Relaxed structures from a DFT study of Sb on Ga's site at the coherent twin boundary on (111) in GaAs (F-43m); a rotation twin

They can include metastable forms, forms that only their symmetry keeps from distorting, and reference structures, such as a clean host or a free molecule. Many lattices were held, and may come from another functional. Learned potentials proposed many of the starting structures, and made any amorphous part.

A periodic cell with the fault and a point defect at one site (120 As, 119 Ga and 1 Sb atoms), relaxed in r2SCAN:
240
Lattice="12.0318 -6.9465 0 0 13.8931 0 0 0 32.7749" pbc="T T T"
As 6.016 -3.475 2.439
As 10.027 -3.475 2.443
As -0.001 0 2.446
As 4.008 -0.001 2.443
As 8.02 0 2.425
As 2.003 3.472 2.443
As 6.013 3.472 2.439
As 10.026 3.474 2.443
As -0.001 6.948 2.439
As 4.01 6.946 2.425
As 8.022 6.945 2.443
As 2.004 10.421 2.443
Ga 6.02 -1.156 3.247
Ga 10.022 -1.155 3.247
Ga 8.019 2.31 3.247
Ga 2.008 5.792 3.247
Ga 6.01 5.79 3.247
Ga 4.011 9.257 3.247
Ga 8.021 -4.632 3.259
Ga 2.003 -1.157 3.266
Ga -0.001 2.314 3.266
Ga 4.009 2.315 3.259
Ga 10.027 5.789 3.266
Ga -0.001 9.262 3.258
As 8.021 -4.631 5.715
As 2.006 -1.159 5.724
As 6.025 -1.155 5.7
As 10.018 -1.151 5.699
As -0.001 2.318 5.724
As 4.009 2.315 5.715
As 8.018 2.305 5.699
As 2.012 5.796 5.699
As 6.005 5.792 5.699
As 10.024 5.788 5.724
As -0.001 9.262 5.715
As 4.012 9.252 5.699
Ga 4.028 -2.326 6.502
Ga 8.023 -2.316 6.536
Ga 6.014 1.156 6.536
Ga 10.025 1.16 6.536
Ga 4.008 4.63 6.536
Ga 8.003 4.621 6.503
Ga 0 4.652 6.502
Ga 2.006 8.106 6.536
Ga 6.017 8.103 6.536
Ga 10.022 -5.787 6.551
Ga 2.008 1.16 6.551
Ga -0.001 11.573 6.55
As 10.029 -5.791 9.027
As 4.064 -2.347 8.96
As 8.031 -2.316 9.007
As 6.01 1.149 9.008
As 2.001 1.156 9.027
As 10.02 1.166 9.008
As 4 4.63 9.008
As 7.967 4.6 8.96
As -0.001 4.693 8.96
As 2.009 8.113 9.007
As 6.02 8.095 9.007
As -0.001 11.58 9.027
Ga 6.028 -1.163 9.828
Ga 10.023 -1.145 9.829
Ga 4.008 2.314 9.828
Ga 8.01 2.306 9.828
Ga 12.03 2.316 9.828
Ga -0.001 2.4 9.795
Ga 9.953 5.746 9.795
Ga 2.007 5.802 9.828
Ga 6.002 5.783 9.828
Ga 4.02 9.252 9.828
Ga 8.021 9.261 9.828
Ga 2.077 12.692 9.794
Sb 0 0 11.954
As 8.016 -4.629 12.288
As 2.25 -1.3 12.275
As 6.043 -1.168 12.285
As 10.021 -1.13 12.285
As 4.014 2.317 12.288
As 7.999 2.297 12.285
As 0 2.598 12.276
As 9.781 5.647 12.276
As 2.01 5.817 12.285
As 5.989 5.778 12.285
As 4.032 9.243 12.285
As -0.001 9.256 12.288
Ga 6.016 -3.474 13.121
Ga 8.021 0 13.116
Ga 6.015 3.472 13.122
Ga 0 6.947 13.122
Ga 4.011 6.946 13.116
Ga 9.956 -3.41 13.17
Ga 4.1 0.028 13.17
Ga 10.006 3.38 13.169
Ga 2.075 3.537 13.17
Ga 7.931 6.975 13.17
Ga 2.025 10.327 13.17
As 0.001 0 15.295
As 6.019 -3.476 15.572
As 10.022 -3.487 15.602
As 4.001 0.011 15.602
As 8.021 0 15.571
As 2.011 3.46 15.603
As 6.013 3.471 15.572
As 10.041 3.475 15.602
As 0 6.95 15.573
As 4.011 6.946 15.571
As 8.031 6.958 15.602
As 1.991 10.422 15.602
Ga 10.125 -5.846 16.349
Ga 1.907 1.101 16.349
Ga 0 11.691 16.349
Ga 4.013 -2.318 16.381
Ga 8.021 -2.316 16.398
Ga 6.016 1.157 16.398
Ga 10.026 1.157 16.398
Ga 0 4.634 16.382
Ga 4.011 4.631 16.399
Ga 8.019 4.629 16.381
Ga 2.006 8.104 16.398
Ga 6.016 8.103 16.398
As 10.034 -5.793 18.815
As 4.007 -2.313 18.839
As 8.019 -2.314 18.848
As 1.999 1.154 18.816
As 6.018 1.159 18.848
As 10.027 1.155 18.848
As 0 4.627 18.839
As 4.014 4.632 18.849
As 8.026 4.633 18.838
As 2.005 8.101 18.849
As 6.014 8.106 18.848
As 0 11.585 18.816
Ga 8.033 -4.638 19.646
Ga 3.999 2.309 19.646
Ga 0 9.275 19.646
Ga 1.996 -1.153 19.65
Ga 6.011 -1.159 19.659
Ga 10.029 -1.162 19.66
Ga 0 2.305 19.65
Ga 8.023 2.319 19.659
Ga 2.003 5.785 19.66
Ga 6.021 5.788 19.659
Ga 10.036 5.794 19.65
Ga 4.009 9.266 19.659
As 8.024 -4.632 22.103
As 2.005 -1.158 22.106
As 6.015 -1.157 22.112
As 10.027 -1.159 22.112
As 0 2.315 22.106
As 4.008 2.314 22.103
As 8.023 2.317 22.111
As 2.005 5.787 22.112
As 6.018 5.789 22.111
As 10.028 5.789 22.106
As 0 9.265 22.103
As 4.01 9.263 22.112
Ga 6.018 -3.475 22.929
Ga 10.027 -3.476 22.93
Ga 0 0 22.929
Ga 4.008 0 22.93
Ga 8.021 0 22.93
Ga 2.004 3.47 22.93
Ga 6.013 3.472 22.929
Ga 10.028 3.476 22.93
Ga 0 6.949 22.929
Ga 4.011 6.946 22.93
Ga 8.024 6.947 22.93
Ga 2.003 10.422 22.93
As 6.018 -3.473 25.398
As 10.028 -3.473 25.399
As 0.001 0 25.399
As 4.011 0 25.399
As 8.022 0.001 25.399
As 2.005 3.473 25.399
As 6.015 3.473 25.398
As 10.027 3.474 25.399
As 0.001 6.948 25.398
As 4.011 6.947 25.399
As 8.022 6.947 25.399
As 2.006 10.421 25.399
Ga 8.023 -4.631 26.217
Ga 2.006 -1.157 26.218
Ga 6.017 -1.158 26.217
Ga 10.028 -1.157 26.217
Ga 0.001 2.316 26.218
Ga 4.011 2.316 26.217
Ga 8.022 2.317 26.217
Ga 2.006 5.79 26.217
Ga 6.017 5.789 26.217
Ga 10.028 5.79 26.218
Ga 0.001 9.264 26.217
Ga 4.012 9.263 26.217
As 8.023 -4.632 28.67
As 2.006 -1.158 28.672
As 6.016 -1.158 28.671
As 10.027 -1.157 28.671
As 0 2.315 28.672
As 4.01 2.315 28.67
As 8.021 2.316 28.671
As 2.005 5.789 28.671
As 6.016 5.788 28.671
As 10.027 5.789 28.672
As 0.001 9.263 28.67
As 4.011 9.262 28.671
Ga 10.028 -5.789 29.488
Ga 4.011 -2.315 29.487
Ga 8.023 -2.316 29.486
Ga 2.005 1.157 29.488
Ga 6.015 1.158 29.485
Ga 10.028 1.159 29.486
Ga 0.001 4.631 29.488
Ga 4.011 4.63 29.485
Ga 8.022 4.631 29.487
Ga 2.005 8.105 29.486
Ga 6.018 8.105 29.486
Ga 0.001 11.578 29.488
As 10.027 -5.79 31.944
As 4.01 -2.316 31.944
As 8.022 -2.318 31.941
As 2.004 1.157 31.944
As 6.013 1.157 31.94
As 10.027 1.159 31.941
As 0 4.63 31.944
As 4.009 4.628 31.941
As 8.021 4.63 31.944
As 2.004 8.106 31.941
As 6.018 8.104 31.941
As 0 11.578 31.944
Ga 8.021 0 32.748
Ga 4.01 6.946 32.748
Ga 6.016 -3.474 32.758
Ga 10.027 -3.474 32.761
Ga 0 0 32.763
Ga 4.009 0 32.761
Ga 2.004 3.472 32.761
Ga 6.015 3.473 32.758
Ga 10.027 3.474 32.761
Ga 0 6.947 32.758
Ga 8.022 6.946 32.761
Ga 2.005 10.421 32.761

A periodic cell with the fault and a point defect at one site (120 As, 119 Ga and 1 Sb atoms), relaxed in r2SCAN:
240
Lattice="12.0318 -6.9465 0 0 13.8931 0 0 0 32.7749" pbc="T T T"
As 6.016 -3.472 2.433
As 10.025 -3.474 2.435
As 0 -0.001 2.436
As 4.01 -0.001 2.436
As 8.022 0.004 2.431
As 2.005 3.472 2.436
As 6.016 3.473 2.437
As 10.026 3.472 2.434
As 0.001 6.945 2.433
As 4.015 6.944 2.431
As 8.02 6.946 2.434
As 2.005 10.418 2.435
Ga 6.02 -1.155 3.246
Ga 10.025 -1.156 3.245
Ga 2.01 5.79 3.246
Ga 10.025 5.787 3.247
Ga -0.001 9.26 3.249
Ga 4.012 9.259 3.245
Ga 8.02 9.261 3.249
Ga -0.001 2.314 3.254
Ga 4.012 2.316 3.252
Ga 8.022 2.318 3.257
Ga 6.018 5.787 3.257
Ga 2.005 12.734 3.254
As 12.03 -4.627 5.707
As 6.028 -1.152 5.696
As 10.025 -1.152 5.695
As 4.014 2.317 5.705
As 8.024 2.322 5.711
As 2.017 5.795 5.696
As 6.024 5.787 5.711
As 10.027 5.788 5.697
As -0.001 9.261 5.701
As 4.016 9.257 5.696
As 8.02 9.261 5.701
As 2.008 12.731 5.707
Ga 4.029 -2.32 6.504
Ga 8.029 -2.317 6.522
Ga 2.008 1.159 6.52
Ga 6.02 1.161 6.53
Ga 10.027 1.16 6.532
Ga 0.006 4.648 6.504
Ga 4.016 4.632 6.53
Ga 8.031 4.636 6.548
Ga 12.026 4.629 6.523
Ga 2.008 8.111 6.522
Ga 6.018 8.102 6.532
Ga 10.022 8.099 6.523
As 4.042 -2.326 8.967
As 8.031 -2.316 8.99
As 2.01 1.16 8.991
As 6.022 1.162 8.999
As 10.026 1.165 9
As 4.018 4.633 8.999
As 8.045 4.644 9.017
As 11.999 4.627 8.987
As 0.007 4.663 8.967
As 2.01 8.112 8.99
As 6.022 8.1 9
As 10.007 8.077 8.987
Ga 12.004 -4.617 9.706
Ga 2.004 12.704 9.706
Ga 8.026 -4.627 9.819
Ga 6.033 -1.153 9.811
Ga 10.027 -1.15 9.813
Ga 4.017 2.319 9.821
Ga 8.022 2.329 9.827
Ga 2.018 5.801 9.811
Ga 6.028 5.782 9.827
Ga 0.006 9.263 9.819
Ga 4.018 9.259 9.813
Ga 10.032 5.792 9.938
As 11.96 -4.383 12.141
As 2.185 12.55 12.141
As 6.097 -1.161 12.265
As 10.033 -1.132 12.272
As 3.996 2.307 12.273
As 11.991 2.313 12.274
As 8.035 2.352 12.279
As 6.054 5.783 12.279
As 2.043 5.86 12.265
As 7.998 9.228 12.274
As 4.036 9.255 12.272
As 10.256 5.921 12.368
Ga 6.026 -3.471 13.096
Ga 9.924 -3.428 13.104
Ga 4.087 -0.036 13.069
Ga 8.057 0.045 13.095
Ga 6.01 3.47 13.085
Ga 2.013 3.558 13.069
Ga 10.024 3.592 13.06
Ga 8.123 6.885 13.06
Ga 0.007 6.954 13.096
Ga 4.067 6.955 13.095
Ga 1.993 10.309 13.104
Sb 0.909 0.525 13.469
As 3.986 -0.012 15.546
As 9.992 3.449 15.532
As 1.982 3.458 15.546
As 5.999 3.464 15.548
As 7.983 6.929 15.532
As 10.011 -3.475 15.559
As 8.003 -0.007 15.553
As 12.016 -0.006 15.553
As 3.995 6.935 15.553
As 1.996 10.407 15.559
As 6.003 10.41 15.553
As 11.945 6.897 15.831
Ga 8.001 -2.32 16.376
Ga 12.024 -2.318 16.376
Ga 5.994 1.15 16.371
Ga 10.005 1.146 16.371
Ga 11.989 4.523 16.425
Ga 3.992 4.617 16.371
Ga 8.006 4.623 16.376
Ga 1.991 8.089 16.376
Ga 5.994 8.092 16.371
Ga 9.911 8.121 16.425
Ga 4.004 11.573 16.376
Ga 2 1.155 16.457
As 8.007 -2.319 18.833
As 12.019 -2.321 18.832
As 6.005 1.153 18.831
As 10.017 1.151 18.831
As 4.001 4.624 18.831
As 8.007 4.623 18.832
As 1.995 8.094 18.833
As 6.005 8.1 18.83
As 3.999 11.57 18.832
As 2.015 1.164 18.9
As 12.022 4.604 18.87
As 9.998 8.109 18.87
Ga 8.012 2.308 19.649
Ga 6.004 5.785 19.649
Ga 12.018 -4.63 19.665
Ga 6.003 -1.161 19.651
Ga 10.013 -1.163 19.65
Ga 4.021 2.322 19.681
Ga 12.022 2.29 19.674
Ga 1.996 5.779 19.651
Ga 10.008 5.779 19.657
Ga 3.999 9.253 19.65
Ga 7.994 9.266 19.674
Ga 1.999 12.724 19.665
As 12.019 -4.633 22.115
As 6.006 -1.162 22.105
As 10.016 -1.163 22.105
As 4.011 2.316 22.126
As 8.012 2.31 22.105
As 12.022 2.301 22.121
As 1.996 5.783 22.105
As 6.007 5.784 22.105
As 10.016 5.783 22.11
As 4.001 9.256 22.105
As 8.004 9.262 22.121
As 1.997 12.726 22.115
Ga 10.013 -3.476 22.935
Ga 4.003 -0.005 22.933
Ga 8.011 -0.005 22.929
Ga 12.022 -0.013 22.937
Ga 1.997 3.47 22.933
Ga 6.014 3.473 22.94
Ga 10.016 3.466 22.932
Ga 4.001 6.941 22.929
Ga 8.009 6.942 22.932
Ga 12.022 6.941 22.931
Ga 1.996 10.41 22.935
Ga 6 10.418 22.937
As 10.016 -3.477 25.401
As 4.002 -0.005 25.4
As 8.012 -0.005 25.397
As 12.023 -0.008 25.403
As 1.997 3.469 25.4
As 6.011 3.471 25.404
As 10.018 3.468 25.399
As 4.002 6.942 25.397
As 8.012 6.942 25.399
As 12.023 6.942 25.399
As 1.997 10.413 25.401
As 6.004 10.417 25.403
Ga 12.023 -4.635 26.218
Ga 6.008 -1.161 26.22
Ga 10.017 -1.162 26.22
Ga 4.004 2.312 26.217
Ga 8.015 2.31 26.22
Ga 12.023 2.31 26.218
Ga 1.998 5.783 26.22
Ga 6.007 5.786 26.22
Ga 10.019 5.784 26.218
Ga 4.002 9.256 26.22
Ga 8.012 9.258 26.218
Ga 1.997 12.73 26.218
As 12.026 -4.635 28.67
As 6.01 -1.16 28.671
As 10.02 -1.161 28.671
As 4.005 2.312 28.669
As 8.016 2.311 28.671
As 12.026 2.312 28.67
As 2 5.785 28.671
As 6.01 5.786 28.671
As 10.02 5.785 28.67
As 4.004 9.258 28.671
As 8.015 9.259 28.67
As 1.999 12.732 28.67
Ga 8.016 -2.319 29.487
Ga 12.027 -2.319 29.486
Ga 2 1.154 29.485
Ga 6.01 1.156 29.487
Ga 10.022 1.155 29.486
Ga 4.006 4.627 29.487
Ga 8.016 4.628 29.485
Ga 12.026 4.628 29.486
Ga 2 8.101 29.487
Ga 6.011 8.102 29.486
Ga 10.021 8.101 29.486
Ga 4.005 11.575 29.486
As 8.018 -2.317 31.94
As 12.028 -2.318 31.94
As 2.002 1.155 31.939
As 6.011 1.157 31.94
As 10.024 1.156 31.939
As 4.007 4.627 31.94
As 8.018 4.629 31.939
As 12.028 4.629 31.94
As 2.003 8.102 31.94
As 6.013 8.103 31.939
As 10.023 8.102 31.94
As 4.007 11.576 31.94
Ga 10.024 -3.476 32.757
Ga 4.007 -0.002 32.757
Ga 8.019 0 32.753
Ga 12.03 -0.002 32.755
Ga 2.002 3.47 32.757
Ga 6.014 3.472 32.758
Ga 10.023 3.471 32.756
Ga 4.01 6.944 32.753
Ga 8.018 6.944 32.756
Ga 12.03 6.945 32.757
Ga 2.002 10.418 32.757
Ga 6.014 10.419 32.756

A periodic cell with the fault and a point defect at one site (120 As, 119 Ga and 1 Sb atoms), relaxed in r2SCAN:
240
Lattice="12.0318 -6.9465 0 0 13.8931 0 0 0 32.7749" pbc="T T T"
As 10.026 -3.476 2.432
As 4.01 -0.002 2.433
As 8.02 -0.002 2.416
As 2.005 3.47 2.433
As 6.015 3.471 2.431
As 10.026 3.471 2.433
As -0.001 6.944 2.431
As 4.01 6.944 2.416
As 8.021 6.944 2.432
As 2.004 10.417 2.432
As 6.015 10.418 2.431
As 0 13.89 2.433
Ga 6.02 -1.157 3.239
Ga 10.021 -1.157 3.239
Ga 0 2.312 3.25
Ga 4.011 2.314 3.247
Ga 8.021 2.309 3.239
Ga 2.01 5.789 3.239
Ga 6.011 5.79 3.238
Ga 10.027 5.787 3.25
Ga 0 9.259 3.247
Ga 4.01 9.255 3.239
Ga 8.02 9.26 3.247
Ga 2.005 12.733 3.25
As 6.025 -1.157 5.689
As 10.018 -1.153 5.688
As 0 2.318 5.702
As 4.011 2.313 5.7
As 8.018 2.303 5.689
As 2.013 5.793 5.689
As 6.005 5.789 5.688
As 10.021 5.784 5.702
As 4.012 9.249 5.688
As -0.001 9.258 5.7
As 8.02 9.26 5.7
As 2.01 12.73 5.702
Ga 8.023 -2.318 6.523
Ga 2.007 1.156 6.519
Ga 6.015 1.153 6.524
Ga 10.025 1.157 6.523
Ga 4.008 4.628 6.523
Ga 8.002 4.618 6.494
Ga 0 4.651 6.494
Ga 2.006 8.104 6.523
Ga 6.017 8.1 6.523
Ga 10.025 8.103 6.52
Ga 0 11.573 6.519
Ga 4.03 11.564 6.494
As 8.024 -2.317 8.994
As 2.009 1.157 8.99
As 6.014 1.151 8.995
As 10.023 1.158 8.994
As 4.006 4.63 8.994
As 7.992 4.612 8.953
As 0 4.662 8.953
As 2.008 8.104 8.994
As 6.016 8.097 8.994
As 10.022 8.104 8.99
As 0 11.57 8.99
As 4.039 11.558 8.953
Ga -0.001 2.351 9.747
Ga 9.993 5.767 9.747
Ga 2.038 12.713 9.746
Ga 6.018 -1.163 9.817
Ga 10.026 -1.157 9.816
Ga 4.013 2.315 9.816
Ga 8.017 2.311 9.817
Ga 2.004 5.79 9.817
Ga 6.013 5.783 9.817
Ga -0.001 9.255 9.816
Ga 4.014 9.257 9.817
Ga 8.017 9.261 9.816
As 12.031 -4.387 12.17
As 9.812 5.664 12.169
As 2.219 12.609 12.169
As 6.046 -1.171 12.274
As 10.019 -1.129 12.273
As 4.009 2.313 12.274
As 7.997 2.292 12.274
As 2.011 5.818 12.274
As 5.985 5.776 12.274
As 4.035 9.237 12.274
As -0.001 9.261 12.274
As 8.022 9.259 12.274
Ga 9.994 -3.426 13.099
Ga 4.069 0 13.099
Ga 8.021 -0.002 13.101
Ga 12.03 0 13.1
Ga 9.999 3.419 13.099
Ga 2.036 3.521 13.099
Ga 6.013 3.469 13.1
Ga 4.01 6.944 13.101
Ga 7.961 6.947 13.099
Ga 2.033 10.365 13.099
Ga 6.017 10.416 13.1
Sb 0.001 13.89 13.131
As 10.027 -3.476 15.559
As 4.009 -0.004 15.558
As 8.021 -0.002 15.561
As 2.003 3.47 15.559
As 6.013 3.469 15.557
As 10.026 3.472 15.558
As -0.001 6.947 15.557
As 4.01 6.944 15.561
As 8.022 6.943 15.559
As 2.005 10.418 15.558
As 6.018 10.416 15.557
As 12.03 6.944 15.897
Ga 8.02 -2.317 16.381
Ga 6.016 1.155 16.381
Ga 10.025 1.155 16.381
Ga -0.001 4.632 16.379
Ga 4.01 4.629 16.381
Ga 8.017 4.626 16.379
Ga 2.005 8.101 16.381
Ga 6.014 8.101 16.382
Ga 4.013 11.573 16.379
Ga 2.045 1.178 16.451
Ga 9.984 8.126 16.451
Ga -0.001 11.527 16.451
As 8.018 -2.318 18.838
As 6.018 1.158 18.838
As 10.028 1.152 18.838
As 0 4.629 18.835
As 4.014 4.628 18.838
As 8.021 4.629 18.835
As 2.004 8.098 18.838
As 6.014 8.105 18.839
As 4.011 11.575 18.835
As 2.034 1.172 18.889
As 9.998 8.118 18.889
As 0 11.542 18.889
Ga 6.015 -1.157 19.653
Ga 10.024 -1.162 19.654
Ga 0 2.316 19.661
Ga 4.032 2.326 19.691
Ga 8.024 2.312 19.653
Ga 2.007 5.784 19.653
Ga 6.016 5.789 19.653
Ga 10.024 5.785 19.661
Ga 0 9.234 19.691
Ga 4.007 9.258 19.654
Ga 7.999 9.272 19.691
Ga 2.008 12.731 19.661
As 6.016 -1.159 22.108
As 10.027 -1.161 22.108
As 0.001 2.316 22.113
As 4.023 2.321 22.134
As 8.023 2.314 22.108
As 2.006 5.786 22.108
As 6.017 5.787 22.108
As 10.025 5.786 22.114
As 0.001 9.246 22.134
As 4.01 9.26 22.108
As 8.01 9.267 22.134
As 2.008 12.732 22.113
Ga 10.025 -3.474 22.935
Ga 4.013 -0.002 22.935
Ga 8.021 -0.002 22.931
Ga 2.007 3.473 22.935
Ga 6.026 3.477 22.945
Ga 10.026 3.469 22.935
Ga 0 6.933 22.945
Ga 4.011 6.944 22.931
Ga 8.019 6.945 22.935
Ga 2.006 10.416 22.935
Ga 6.007 10.423 22.944
Ga 0 13.891 22.931
As 6.012 -3.472 25.408
As 10.028 -3.474 25.402
As 0.001 -0.001 25.398
As 4.012 -0.002 25.401
As 8.022 -0.001 25.399
As 2.006 3.472 25.401
As 6.021 3.475 25.408
As 10.027 3.472 25.401
As 0.001 6.94 25.408
As 4.011 6.945 25.399
As 8.021 6.945 25.401
As 2.006 10.418 25.401
Ga 8.021 -4.631 26.216
Ga 2.006 -1.159 26.218
Ga 6.017 -1.157 26.222
Ga 10.026 -1.16 26.222
Ga 0.001 2.314 26.218
Ga 4.013 2.315 26.216
Ga 8.024 2.314 26.222
Ga 2.008 5.786 26.222
Ga 6.017 5.79 26.222
Ga 10.028 5.788 26.218
Ga 0.001 9.26 26.216
Ga 4.01 9.26 26.221
As 8.022 -4.632 28.667
As 2.005 -1.159 28.67
As 6.016 -1.158 28.672
As 10.026 -1.159 28.672
As 0 2.314 28.67
As 4.01 2.314 28.667
As 8.022 2.314 28.672
As 2.006 5.787 28.672
As 6.016 5.789 28.672
As 10.027 5.788 28.67
As 0 9.262 28.667
As 4.01 9.26 28.672
Ga 10.027 -5.79 29.484
Ga 4.011 -2.317 29.485
Ga 8.021 -2.318 29.484
Ga 2.006 1.157 29.485
Ga 6.015 1.158 29.485
Ga 10.029 1.157 29.484
Ga 0 4.63 29.485
Ga 4.011 4.628 29.484
Ga 8.022 4.63 29.485
Ga 2.004 8.104 29.484
Ga 6.018 8.105 29.484
Ga 0 11.577 29.485
As 8.021 -2.319 31.936
As 2.005 1.156 31.938
As 6.013 1.158 31.936
As 10.028 1.158 31.936
As 0 4.63 31.939
As 4.01 4.627 31.936
As 8.021 4.63 31.939
As 2.003 8.104 31.936
As 6.018 8.104 31.936
As 10.026 8.103 31.938
As 0 11.577 31.938
As 4.01 11.576 31.938
Ga 8.021 -0.001 32.742
Ga 4.011 6.945 32.741
Ga 6.016 -3.474 32.753
Ga 10.027 -3.475 32.754
Ga 0 -0.001 32.754
Ga 4.01 -0.001 32.754
Ga 2.005 3.471 32.754
Ga 6.016 3.472 32.753
Ga 10.027 3.472 32.754
Ga 0 6.945 32.753
Ga 8.022 6.945 32.754
Ga 2.005 10.419 32.754
